Relaxed structures from a DFT study of a Si dangling bond (backed by three Si) near the interface of HfO2/SiO2 on Si(001)

They can include metastable forms and reference structures, such as a clean host or a free molecule. Learned potentials proposed many of the starting structures, and made any amorphous part.

A reaction's end (H4Hf33O130Si122, charge +1, net moment 1 μB), relaxed in r2SCAN:
289
Lattice="10.8885 0 0 0 10.8885 0 1.0762 -0.3654 37.9438" pbc="T T T"
O 2.872 2.724 0.137
O 8.335 8.108 0.193
Si 9.478 9.264 0.24
Si 4.051 3.851 0.262
Si 2.021 7.041 0.348
Si 1.606 1.73 0.394
Si 4.123 9.381 0.388
Si 7.531 1.794 0.538
Si 7.216 6.965 0.473
Si 9.203 3.574 0.577
Si 0.262 8.142 1.514
Si 2.844 0.045 1.583
Si 5.696 2.776 1.625
Si 8.504 0.017 1.689
Si 3.048 5.459 1.696
Si 5.65 8.191 1.719
Si 0.118 2.761 1.832
Si 8.327 5.377 1.771
Si 4.293 1.37 2.942
Si 1.582 4.152 3.043
Si 9.806 6.787 2.967
Si 1.551 9.523 2.97
Si 7.055 9.568 3.018
Si 6.947 4.095 3.133
Si 4.362 6.798 3.103
Si 9.803 1.288 3.17
Si 2.952 2.73 4.343
Si 8.425 8.159 4.337
Si 5.648 0.019 4.353
Si 8.368 2.698 4.415
Si 0.235 5.483 4.412
Si 2.931 8.181 4.359
Si 5.666 5.459 4.507
Si 0.279 10.827 4.465
Si 9.757 4.082 5.746
Si 4.308 9.532 5.734
Si 1.635 1.361 5.754
Si 6.999 1.353 5.754
Si 4.27 4.073 5.773
Si 1.587 6.837 5.756
Si 7.082 6.827 5.774
Si 9.755 9.487 5.767
Si 2.975 0.006 7.13
Si 8.379 -0.016 7.083
Si 0.244 2.716 7.095
Si 5.655 2.721 7.109
Si 8.417 5.441 7.133
Si 2.93 5.464 7.108
Si 0.223 8.148 7.138
Si 5.685 8.179 7.107
Si 9.747 1.346 8.431
Si 4.338 1.366 8.496
Si 1.582 4.104 8.463
Si 7.02 4.074 8.463
Si 4.318 6.799 8.465
Si 9.764 6.796 8.516
Si 1.594 9.515 8.47
Si 7.049 9.53 8.478
Si 5.718 0.011 9.842
Si 11.071 -0.041 9.794
Si 8.387 2.7 9.798
Si 2.977 2.771 9.806
Si 5.674 5.437 9.834
Si 2.972 8.168 9.833
Si 11.12 5.427 9.861
Si 8.384 8.161 9.86
Si 1.557 1.384 11.03
Si 7.096 1.332 11.229
Si 4.345 4.085 11.239
Si 9.689 4.08 11.17
Si 1.613 6.798 11.195
Si 7.005 6.802 11.212
Si 4.377 9.525 11.181
Si 9.737 9.511 11.244
Si 2.921 0.053 12.358
Si 11.043 2.628 12.402
Si 5.78 2.737 12.581
Si 8.351 5.448 12.571
Si 3.016 5.508 12.583
Si 11.127 8.136 12.561
Si 5.688 8.172 12.63
Si 8.373 -0.058 12.678
Si 1.482 4.084 13.624
Si 4.502 1.119 13.71
Si 1.674 9.566 13.74
Si 9.802 1.314 13.937
Si 9.74 6.804 13.935
Si 7.042 4.105 14.046
Si 4.278 6.896 14.057
Si 7.065 9.446 14.138
H 3.874 2.208 14.707
Si 0.58 0.154 15.147
Si 10.937 5.184 15.084
Si 2.414 2.696 15.159
Si 8.746 2.947 15.216
Si 3.268 8.728 15.227
Si 5.125 10.294 15.165
Si 5.862 5.746 15.335
O 1.681 1.324 15.537
Si 8.262 7.825 15.479
O 9.884 4.051 15.684
O 7.078 6.743 15.778
H 0.885 5.769 16.154
O 8.189 2.184 16.543
O 2.885 3.463 16.469
O 11.229 10.268 16.566
O 5.095 5.398 16.727
O 2.487 8.64 16.688
O 8.917 8.128 16.952
Si 1.297 9.371 17.555
O 6.439 3.537 17.866
Si 7.835 2.726 18.036
O 10.01 5.945 17.97
Si 2.535 3.439 18.064
Si 5.307 4.656 18.147
O 1.019 4.016 18.179
Si 9.777 7.534 18.215
O 11.221 8.269 18.232
O 9.179 3.517 18.521
O 2.655 1.926 18.577
O 3.816 4.239 18.671
Si 10.441 4.55 18.703
O 1.998 10.281 18.685
O 7.421 1.516 18.987
O 5.967 5.575 19.295
Si 2.068 0.773 19.547
O 8.992 7.767 19.632
O 11.445 1.267 19.889
O 6.647 10.083 19.989
Si 7.517 0.551 20.273
O 10.657 4.84 20.256
O 9.118 0.271 20.428
Si 6.377 5.207 20.829
O 2.938 0.601 20.882
Si 10.376 1.043 21.061
O 7.81 4.532 21.099
Si 9.182 8.014 21.237
Hf 5.978 8.826 21.339
O 5.261 4.178 21.434
O 6.375 6.686 21.51
O 10.362 8.97 21.578
O 7.073 1.217 21.663
O 3.232 5.774 21.664
O 10.025 2.437 21.885
Hf 9.683 4.476 21.878
O 4.125 8.246 21.859
O 9.295 6.603 22.086
O 7.847 8.602 22.063
O 2.84 3.156 22.17
Si 3.87 4.384 22.201
O 1.531 7.711 22.155
O 11.022 0.294 22.344
Si 2.997 7.204 22.371
O 5.36 10.309 22.589
Hf 3.147 1.05 22.81
Hf 0.678 9.247 23.132
O 11.279 4.83 23.159
O 2.567 9.971 23.29
Hf 7.57 6.673 23.351
Hf 6.567 0.868 23.556
O 4.895 1.985 23.597
O 1.578 1.826 23.737
O 6.459 5.037 23.814
O 3.824 4.623 23.854
Hf 10.424 1.552 23.971
O 8.4 2.01 24.004
O 8.847 4.889 23.956
O 3.336 7.232 24.044
O 5.864 7.648 24.033
Hf 4.417 9.22 24.143
Hf 1.833 3.843 24.186
Hf 10.421 6.051 24.749
O 11.453 7.843 24.667
O 10.622 10.614 24.739
O 8.725 7.476 24.798
O 6.209 10.165 24.9
Hf 7.487 3.628 25.017
Hf 5.028 5.945 24.984
O 3.705 0.352 25.055
O 10.989 3.087 25.264
O 1.371 5.495 25.476
O 6.575 1.689 25.555
Hf 4.534 2.218 25.737
O 2.707 3.023 25.904
O 5.574 4.031 25.922
Hf 2.147 7.332 26.017
O 3.706 8.789 26.039
O 6.692 6.285 26.317
O 3.751 6.04 26.508
O 8.59 9.784 26.53
O 9.779 6.006 26.617
Hf 6.804 -0.236 26.77
O 1.443 0.788 26.848
Hf 8.286 7.603 26.795
Hf 10.508 10.433 26.797
O 7.985 3.771 26.906
O 1.269 9.132 26.872
Hf 3.005 10.488 26.914
O 9.912 1.466 27.033
Hf 0.926 2.726 27.166
O 4.683 0.894 27.353
O 6.488 8.819 27.559
Hf 6.498 4.928 27.892
O 9.961 7.956 28.027
O 1.937 6.916 28.074
O 7.257 1.143 28.196
O 10.378 3.925 28.206
O 2.231 3.801 28.321
Hf 8.865 2.507 28.379
O 4.897 3.668 28.438
Hf 3.367 5.482 28.493
O 8.009 6.186 28.55
Hf 9.941 5.864 28.758
O 5.214 6.393 28.847
O 2.758 9.733 28.868
O 10.609 10.345 28.876
Hf 0.823 8.522 28.98
Hf 5.59 1.89 29.205
O 0.916 1.877 29.345
O 7.288 3.483 29.403
Hf 5.758 8.332 29.391
O 5.401 10.487 29.654
O 3.721 1.514 29.896
O 11.06 6.944 30.115
Hf 2.348 2.976 30.201
O 9.268 1.892 30.273
O 2.903 5.118 30.38
O 7.373 8.206 30.37
Hf 3.6 10.369 30.52
Hf 10.89 0.5 30.586
O 9.527 4.676 30.74
O 4.394 8.476 30.888
O 0.91 9.37 30.886
O 5.843 2.508 31.235
Hf 7.919 3.252 31.394
O 1.935 0.867 31.603
O 1.046 3.698 31.65
Si 7.701 8.411 31.939
Si 10.568 4.513 31.956
O 3.493 3.385 32.071
O 7.063 4.935 32.073
Hf 11.155 7.873 32.135
O 9.163 7.852 32.206
O 9.871 0.1 32.274
O 2.386 7.218 32.256
O 7.449 9.96 32.305
Si 4.822 2.602 32.508
Hf 2.506 5.191 32.455
O 7.798 1.716 32.63
O 11.226 5.822 32.623
O 3.199 9.842 32.695
O 6.491 7.598 32.758
Si 8.397 0.253 32.914
O 4.251 1.119 32.882
O 4.715 5.949 32.944
Si 2.736 0.479 32.989
Hf 4.047 7.958 32.954
O 9.751 3.596 33.06
Si 6.365 5.944 33.089
O 5.437 3.315 33.841
O 11.196 8.721 33.928
O 1.917 0.781 34.312
O 2.425 5.198 34.419
O 8.255 0.066 34.539
O 7.178 5.839 34.503
Si 9.975 3.441 34.718
O 3.405 7.621 34.815
O 11.5 2.886 35.065
O 9.252 7.468 35.241
O 3.481 2.542 35.329
O 8.783 2.513 35.257
O 9.633 4.914 35.277
Si 1.949 1.962 35.431
Si 5.108 2.797 35.365
Si 2.433 6.454 35.432
Si 10.751 8.137 35.353
Si 7.806 1.242 35.547
O 6.192 1.57 35.523
Si 8.48 6.06 35.46
O 11.817 6.983 35.739
O 5.439 3.808 36.608
O 10.803 9.227 36.593
O 1.859 1.272 36.9
O 2.869 5.88 36.896
O 8.156 0.774 37.048
O 7.862 5.991 36.965
H 5.852 9.587 37.124
H 10.776 3.642 37.2
O 4.118 7.878 37.865

A reaction's end (H4Hf33O130Si122, charge +1, net moment 1 μB), relaxed in r2SCAN:
289
Lattice="10.8885 0 0 0 10.8885 0 1.0762 -0.3654 37.9438" pbc="T T T"
O 2.856 2.74 0.154
O 8.323 8.121 0.206
Si 9.469 9.273 0.233
Si 4.039 3.861 0.259
Si 2.012 7.049 0.342
Si 1.593 1.74 0.394
Si 4.113 9.395 0.39
Si 7.52 1.803 0.535
Si 7.207 6.973 0.47
Si 9.193 3.587 0.577
Si 0.251 8.15 1.527
Si 2.834 0.057 1.597
Si 5.684 2.785 1.637
Si 8.491 0.027 1.698
Si 3.035 5.469 1.707
Si 5.639 8.201 1.726
Si 0.104 2.771 1.841
Si 8.318 5.386 1.781
Si 4.278 1.383 2.954
Si 1.568 4.163 3.049
Si 9.792 6.799 2.974
Si 1.536 9.536 2.977
Si 7.042 9.578 3.023
Si 6.933 4.108 3.14
Si 4.347 6.812 3.108
Si 9.787 1.301 3.177
Si 5.636 0.033 4.371
Si 2.935 2.742 4.366
Si 8.353 2.712 4.434
Si 0.218 5.493 4.429
Si 2.917 8.196 4.377
Si 8.41 8.17 4.357
Si 5.649 5.472 4.521
Si 0.261 10.84 4.481
Si 4.291 9.549 5.748
Si 1.61 1.376 5.773
Si 6.985 1.366 5.77
Si 4.257 4.086 5.788
Si 9.739 4.096 5.763
Si 1.573 6.848 5.768
Si 7.062 6.84 5.788
Si 9.74 9.502 5.781
Si 8.366 -0.001 7.11
Si 0.218 2.731 7.128
Si 5.64 2.734 7.135
Si 2.914 5.475 7.131
Si 5.666 8.194 7.132
Si 2.955 0.022 7.154
Si 8.396 5.454 7.158
Si 0.209 8.163 7.158
Si 4.317 1.383 8.517
Si 9.72 1.364 8.469
Si 1.565 4.118 8.486
Si 7.003 4.087 8.491
Si 4.299 6.813 8.485
Si 9.746 6.812 8.53
Si 1.574 9.532 8.491
Si 7.03 9.548 8.498
Si 11.059 -0.019 9.832
Si 2.957 2.787 9.84
Si 5.696 0.028 9.87
Si 8.35 2.709 9.856
Si 5.652 5.449 9.865
Si 11.1 5.446 9.886
Si 2.954 8.183 9.858
Si 8.369 8.178 9.882
Si 1.565 1.38 11.074
Si 9.686 4.088 11.195
Si 1.587 6.824 11.216
Si 6.992 6.818 11.226
Si 4.357 9.537 11.197
Si 7.028 1.36 11.288
Si 4.32 4.107 11.274
Si 9.708 9.539 11.267
Si 2.969 0.087 12.415
Si 11.064 2.657 12.443
Si 2.966 5.518 12.612
Si 8.341 5.46 12.591
Si 5.682 8.185 12.643
Si 11.111 8.174 12.587
Si 8.33 -0.039 12.704
Si 5.679 2.731 12.668
Si 1.529 4.046 13.715
Si 1.671 9.605 13.752
Si 4.282 1.313 13.942
Si 9.787 1.323 13.93
Si 9.736 6.816 13.942
Si 7.013 4.12 14.041
Si 4.251 6.924 14.052
Si 7.003 9.485 14.165
Si 2.622 2.524 15.081
Si 10.943 5.184 15.092
Si 0.558 0.181 15.181
Si 8.73 2.961 15.208
Si 3.277 8.776 15.241
Si 5.844 5.768 15.329
Si 5.098 10.406 15.259
Si 8.245 7.847 15.478
O 1.565 1.392 15.608
O 9.849 4.08 15.676
O 7.061 6.766 15.761
H 0.851 5.811 16.168
O 3.047 3.345 16.41
O 8.182 2.176 16.525
O 11.199 10.24 16.57
H 5.379 -0.047 16.657
O 5.094 5.427 16.728
O 2.485 8.649 16.696
O 8.913 8.104 16.956
Si 1.281 9.359 17.557
O 6.472 3.566 17.85
Si 7.848 2.725 18.02
Si 2.582 3.388 17.967
O 10.024 5.915 17.976
O 1.059 3.984 18.075
Si 5.308 4.655 18.13
Si 9.782 7.503 18.207
O 11.222 8.241 18.233
O 9.216 3.479 18.498
O 2.674 1.897 18.556
O 3.823 4.214 18.64
Si 10.493 4.503 18.654
O 1.965 10.267 18.701
O 7.414 1.526 18.981
O 5.952 5.573 19.293
Si 2.069 0.771 19.533
O 8.995 7.741 19.627
O 0.568 1.293 19.889
O 6.661 10.081 19.98
O 10.719 4.764 20.218
Si 7.525 0.555 20.26
O 9.127 0.279 20.411
Si 6.387 5.198 20.814
O 2.938 0.596 20.874
Si 10.384 1.048 21.05
O 7.831 4.538 21.075
Si 9.194 8.003 21.225
Hf 5.994 8.816 21.321
O 5.282 4.165 21.436
O 6.384 6.674 21.505
O 10.37 8.964 21.564
O 7.083 1.214 21.656
O 3.251 5.767 21.659
Hf 9.714 4.477 21.835
O 10.026 2.432 21.891
O 4.142 8.241 21.87
O 9.319 6.593 22.077
O 1.545 7.704 22.144
O 7.858 8.587 22.053
O 2.85 3.151 22.166
Si 3.887 4.376 22.193
O 11.028 0.289 22.331
Si 3.01 7.195 22.364
O 5.381 10.295 22.578
Hf 3.15 1.045 22.793
O 11.291 4.826 23.142
Hf 0.688 9.242 23.116
Hf 7.58 6.653 23.334
O 2.577 9.966 23.282
Hf 6.576 0.859 23.544
O 4.902 1.973 23.586
O 1.585 1.822 23.728
O 3.836 4.613 23.849
O 6.468 5.023 23.815
O 8.858 4.876 23.944
Hf 10.43 1.548 23.955
O 8.405 1.995 24.004
O 3.343 7.22 24.04
O 5.875 7.632 24.03
Hf 4.43 9.206 24.126
Hf 1.842 3.837 24.171
Hf 10.427 6.042 24.732
O 11.459 7.837 24.653
O 10.631 10.611 24.728
O 8.729 7.464 24.786
O 6.214 10.156 24.892
Hf 7.5 3.619 25.009
Hf 5.036 5.937 24.979
O 3.711 0.348 25.05
O 10.995 3.084 25.253
O 6.579 1.681 25.549
O 1.376 5.489 25.464
Hf 4.539 2.212 25.722
O 2.712 3.019 25.895
O 5.584 4.024 25.925
Hf 2.151 7.327 26.004
O 3.711 8.782 26.027
O 6.695 6.282 26.318
O 3.756 6.034 26.503
O 8.598 9.778 26.519
O 9.785 6.001 26.605
Hf 6.815 -0.239 26.757
O 1.449 0.785 26.845
Hf 8.293 7.595 26.78
Hf 10.516 10.43 26.782
O 7.991 3.765 26.902
O 1.274 9.128 26.862
Hf 3.014 10.484 26.898
O 9.918 1.462 27.026
Hf 0.932 2.724 27.15
O 4.684 0.898 27.349
O 6.493 8.82 27.554
Hf 6.503 4.923 27.885
O 9.968 7.95 28.017
O 1.935 6.908 28.064
O 7.26 1.137 28.191
O 10.383 3.92 28.2
O 2.234 3.797 28.315
Hf 8.869 2.502 28.37
O 4.898 3.671 28.445
Hf 3.371 5.479 28.484
O 8.017 6.178 28.544
Hf 9.949 5.861 28.743
O 5.216 6.393 28.843
O 2.765 9.724 28.857
O 10.613 10.34 28.868
Hf 0.829 8.519 28.967
Hf 5.59 1.884 29.195
O 0.918 1.873 29.346
O 7.29 3.475 29.399
Hf 5.761 8.332 29.382
O 5.399 10.485 29.652
O 3.722 1.511 29.897
O 11.061 6.945 30.111
Hf 2.351 2.975 30.193
O 9.269 1.886 30.269
O 2.899 5.121 30.375
O 7.375 8.209 30.365
Hf 3.595 10.365 30.51
Hf 10.892 0.497 30.576
O 9.529 4.669 30.739
O 4.398 8.474 30.886
O 0.922 9.369 30.877
O 5.848 2.501 31.234
Hf 7.921 3.248 31.383
O 1.937 0.865 31.603
O 1.051 3.695 31.649
Si 7.704 8.412 31.932
Si 10.572 4.51 31.953
O 3.498 3.388 32.065
O 7.068 4.931 32.073
Hf 11.157 7.872 32.119
O 9.165 7.854 32.204
O 9.876 0.095 32.272
O 2.388 7.219 32.254
O 7.452 9.96 32.307
Hf 2.508 5.191 32.444
Si 4.825 2.602 32.503
O 7.806 1.718 32.634
O 11.228 5.821 32.618
O 3.206 9.843 32.696
O 6.496 7.596 32.753
Si 8.403 0.253 32.911
O 4.251 1.126 32.895
O 4.718 5.949 32.94
Hf 4.051 7.959 32.943
Si 2.739 0.48 32.986
O 9.76 3.597 33.064
Si 6.368 5.944 33.082
O 5.435 3.32 33.839
O 11.198 8.719 33.922
O 1.919 0.781 34.312
O 2.426 5.2 34.415
O 8.259 0.068 34.539
O 7.178 5.84 34.502
Si 9.977 3.444 34.716
O 3.411 7.624 34.813
O 11.501 2.889 35.074
O 9.254 7.47 35.246
O 3.482 2.543 35.34
O 8.787 2.516 35.264
O 9.633 4.916 35.283
Si 10.754 8.137 35.344
Si 1.949 1.963 35.428
Si 5.108 2.8 35.358
Si 2.437 6.458 35.422
Si 7.807 1.246 35.541
O 6.194 1.576 35.524
Si 8.479 6.062 35.455
O 11.822 6.988 35.742
O 5.434 3.809 36.609
O 10.799 9.228 36.59
O 1.855 1.275 36.902
O 2.87 5.887 36.893
O 8.149 0.78 37.049
O 7.86 5.997 36.964
H 5.837 9.602 37.126
H 10.772 3.659 37.204
O 4.106 7.892 37.876

A reaction's end (H4Hf33O130Si122, charge +1, net moment 1 μB), relaxed in r2SCAN:
289
Lattice="10.8885 0 0 0 10.8885 0 1.0762 -0.3654 37.9438" pbc="T T T"
O 2.837 2.755 0.138
O 8.296 8.14 0.188
Si 9.448 9.288 0.232
Si 4.021 3.875 0.26
Si 1.988 7.064 0.348
Si 1.576 1.754 0.394
Si 4.083 9.409 0.381
Si 7.5 1.819 0.537
Si 7.185 6.99 0.466
Si 9.168 3.603 0.572
Si 0.225 8.165 1.511
Si 2.809 0.072 1.584
Si 5.661 2.8 1.623
Si 8.472 0.043 1.684
Si 3.017 5.485 1.694
Si 5.613 8.217 1.707
Si 0.082 2.788 1.827
Si 8.292 5.405 1.769
Si 4.253 1.4 2.942
Si 1.542 4.183 3.037
Si 9.765 6.817 2.965
Si 1.509 9.552 2.966
Si 7.013 9.599 3.006
Si 6.907 4.126 3.129
Si 4.323 6.831 3.098
Si 9.763 1.32 3.166
Si 5.607 0.049 4.347
Si 2.907 2.761 4.34
Si 8.379 8.192 4.329
Si 8.326 2.729 4.411
Si 0.193 5.513 4.407
Si 2.889 8.212 4.355
Si 0.235 -0.029 4.461
Si 5.623 5.492 4.502
Si 6.954 1.386 5.747
Si 9.71 4.117 5.741
Si 4.26 9.569 5.728
Si 1.582 1.399 5.752
Si 4.224 4.106 5.767
Si 1.543 6.868 5.75
Si 7.033 6.868 5.766
Si 9.707 9.522 5.759
Si 2.924 0.044 7.122
Si 8.332 0.02 7.078
Si 5.607 2.753 7.102
Si 11.079 2.755 7.098
Si 2.881 5.492 7.103
Si 8.366 5.482 7.121
Si 5.632 8.216 7.104
Si 11.062 8.181 7.127
Si 9.687 1.387 8.434
Si 6.968 4.118 8.448
Si 4.281 1.406 8.49
Si 1.534 4.138 8.467
Si 4.263 6.833 8.457
Si 9.716 6.828 8.504
Si 1.537 9.555 8.455
Si 6.996 9.572 8.47
Si 11.027 0.006 9.786
Si 5.661 0.051 9.834
Si 2.923 2.805 9.814
Si 8.323 2.754 9.796
Si 5.613 5.465 9.825
Si 2.906 8.2 9.816
Si 8.333 8.197 9.841
Si 11.065 5.466 9.86
Si 1.52 1.403 11.046
Si 6.979 1.435 11.219
Si 4.278 4.137 11.248
Si 9.654 4.105 11.174
Si 1.544 6.849 11.195
Si 6.966 6.822 11.183
Si 4.298 9.568 11.15
Si 9.674 9.561 11.216
Si 2.917 0.103 12.378
Si 11.027 2.672 12.419
Si 8.331 0.069 12.592
Si 5.645 2.775 12.641
Si 2.915 5.534 12.585
Si 8.292 5.46 12.557
Si 5.589 8.153 12.565
Si 11.078 8.221 12.556
Si 1.505 4.043 13.703
Si 1.631 9.633 13.744
Si 9.765 1.345 13.934
Si 4.232 1.353 13.89
Si 9.748 6.783 13.876
Si 6.771 9.718 13.867
Si 6.991 4.135 14.044
Si 4.203 6.916 14.046
H 7.886 9.102 14.984
Si 2.591 2.532 15.075
Si 10.933 5.173 15.079
Si 0.53 0.188 15.189
Si 8.704 2.973 15.208
Si 3.224 8.764 15.211
Si 4.986 10.429 15.167
Si 5.821 5.793 15.307
O 1.533 1.406 15.619
Si 8.388 7.665 15.561
O 9.807 4.111 15.678
O 6.98 6.91 15.668
H 0.812 5.834 16.155
O 3.07 3.332 16.4
O 8.191 2.172 16.531
O 11.181 10.233 16.58
O 5.154 5.453 16.744
O 2.469 8.651 16.681
O 8.954 7.969 17.032
Si 1.284 9.367 17.564
O 6.531 3.586 17.869
Si 7.884 2.708 18.037
Si 2.635 3.365 17.967
O 10.107 5.866 18.047
O 1.109 3.947 18.09
Si 5.357 4.665 18.141
Si 9.857 7.44 18.299
O 11.258 8.236 18.267
O 9.271 3.43 18.512
O 2.735 1.878 18.561
O 3.872 4.202 18.625
Si 10.553 4.439 18.703
O 1.979 10.274 18.696
O 7.43 1.509 18.99
O 5.979 5.584 19.311
Si 2.107 0.769 19.547
O 9.039 7.698 19.683
O 0.612 1.308 19.906
O 6.709 10.057 19.996
Si 7.564 0.538 20.271
O 10.773 4.693 20.265
O 9.172 0.28 20.403
Si 6.417 5.194 20.831
O 2.976 0.577 20.882
Si 10.423 1.043 21.063
O 7.861 4.529 21.074
Si 9.221 7.987 21.28
Hf 6.021 8.805 21.345
O 5.307 4.162 21.443
O 6.421 6.667 21.526
O 10.391 8.962 21.592
O 7.125 1.19 21.67
O 3.27 5.755 21.667
O 10.045 2.415 21.914
Hf 9.732 4.456 21.872
O 4.167 8.225 21.859
O 9.351 6.578 22.122
O 7.884 8.576 22.091
O 2.879 3.136 22.169
Si 3.908 4.365 22.202
O 1.569 7.699 22.15
O 11.069 0.282 22.338
Si 3.034 7.187 22.37
O 5.403 10.285 22.592
Hf 3.177 1.037 22.807
Hf 0.719 9.235 23.136
O 11.312 4.814 23.162
O 2.608 9.953 23.291
Hf 7.599 6.644 23.368
Hf 6.602 0.847 23.56
O 4.929 1.963 23.595
O 1.611 1.813 23.741
O 6.486 5.011 23.824
O 3.855 4.601 23.857
Hf 10.455 1.535 23.973
O 8.428 1.984 24.021
O 8.877 4.861 23.967
O 3.367 7.214 24.045
O 5.894 7.625 24.044
Hf 4.451 9.201 24.147
Hf 1.865 3.827 24.189
O 11.483 7.826 24.664
O 10.652 10.595 24.737
Hf 10.447 6.034 24.751
O 8.753 7.459 24.807
O 6.235 10.148 24.906
Hf 7.515 3.606 25.026
Hf 5.052 5.925 24.991
O 3.731 0.339 25.058
O 11.016 3.071 25.265
O 1.397 5.479 25.479
O 6.598 1.671 25.562
Hf 4.558 2.202 25.736
O 2.733 3.01 25.91
O 5.6 4.013 25.932
Hf 2.171 7.318 26.02
O 3.728 8.775 26.041
O 6.715 6.271 26.322
O 3.775 6.026 26.513
O 8.612 9.772 26.532
O 9.806 5.993 26.621
Hf 6.829 -0.247 26.776
O 1.463 0.776 26.849
Hf 8.309 7.59 26.801
Hf 10.53 10.421 26.797
O 8.007 3.759 26.915
O 1.29 9.119 26.872
Hf 3.026 10.477 26.913
O 9.93 1.453 27.034
Hf 0.946 2.714 27.168
O 4.699 0.887 27.358
O 6.506 8.81 27.564
Hf 6.519 4.917 27.898
O 9.982 7.946 28.028
O 1.958 6.905 28.076
O 7.274 1.131 28.204
O 10.398 3.911 28.21
O 2.248 3.789 28.325
Hf 8.885 2.493 28.385
O 4.912 3.665 28.449
Hf 3.388 5.468 28.498
O 8.031 6.175 28.552
Hf 9.963 5.851 28.759
O 5.233 6.385 28.852
O 2.776 9.724 28.869
O 10.626 10.335 28.876
Hf 0.843 8.512 28.981
Hf 5.602 1.881 29.209
O 0.927 1.865 29.346
O 7.303 3.47 29.406
Hf 5.767 8.327 29.393
O 5.412 10.484 29.661
O 3.732 1.509 29.9
O 11.078 6.936 30.117
Hf 2.355 2.968 30.206
O 9.283 1.884 30.28
O 2.909 5.112 30.383
O 7.383 8.203 30.369
Hf 3.609 10.366 30.523
Hf 10.9 0.49 30.588
O 9.535 4.672 30.737
O 4.402 8.471 30.891
O 0.923 9.364 30.887
O 5.85 2.505 31.238
Hf 7.928 3.248 31.396
O 1.943 0.864 31.604
O 1.051 3.692 31.653
Si 7.708 8.404 31.939
Si 10.574 4.51 31.955
O 3.496 3.38 32.073
O 7.066 4.931 32.069
Hf 11.161 7.869 32.134
O 9.169 7.841 32.204
O 9.878 0.091 32.278
O 2.39 7.215 32.257
O 7.457 9.952 32.31
Si 4.827 2.6 32.509
Hf 2.511 5.188 32.457
O 7.804 1.709 32.629
O 11.231 5.818 32.625
O 3.206 9.841 32.699
O 6.494 7.591 32.754
Si 8.403 0.247 32.917
O 4.257 1.118 32.889
O 4.715 5.945 32.941
Si 2.742 0.478 32.991
Hf 4.051 7.956 32.955
O 9.748 3.599 33.057
Si 6.365 5.939 33.084
O 5.435 3.322 33.841
O 11.193 8.726 33.923
O 1.914 0.783 34.309
O 2.423 5.201 34.421
O 8.252 0.069 34.543
O 7.174 5.835 34.499
Si 9.967 3.446 34.715
O 3.405 7.622 34.815
O 11.492 2.891 35.06
O 9.245 7.473 35.235
O 3.473 2.546 35.326
O 8.772 2.52 35.252
O 9.627 4.92 35.275
Si 10.743 8.145 35.348
Si 1.94 1.967 35.426
Si 5.099 2.804 35.363
Si 2.426 6.46 35.431
Si 7.796 1.249 35.543
O 6.182 1.577 35.52
Si 8.473 6.066 35.455
O 11.811 6.993 35.735
O 5.423 3.818 36.605
O 10.786 9.238 36.586
O 1.84 1.283 36.897
O 2.853 5.891 36.899
O 8.138 0.789 37.048
O 7.849 6.004 36.959
H 5.807 9.617 37.116
H 10.742 3.668 37.195
O 4.074 7.909 37.862
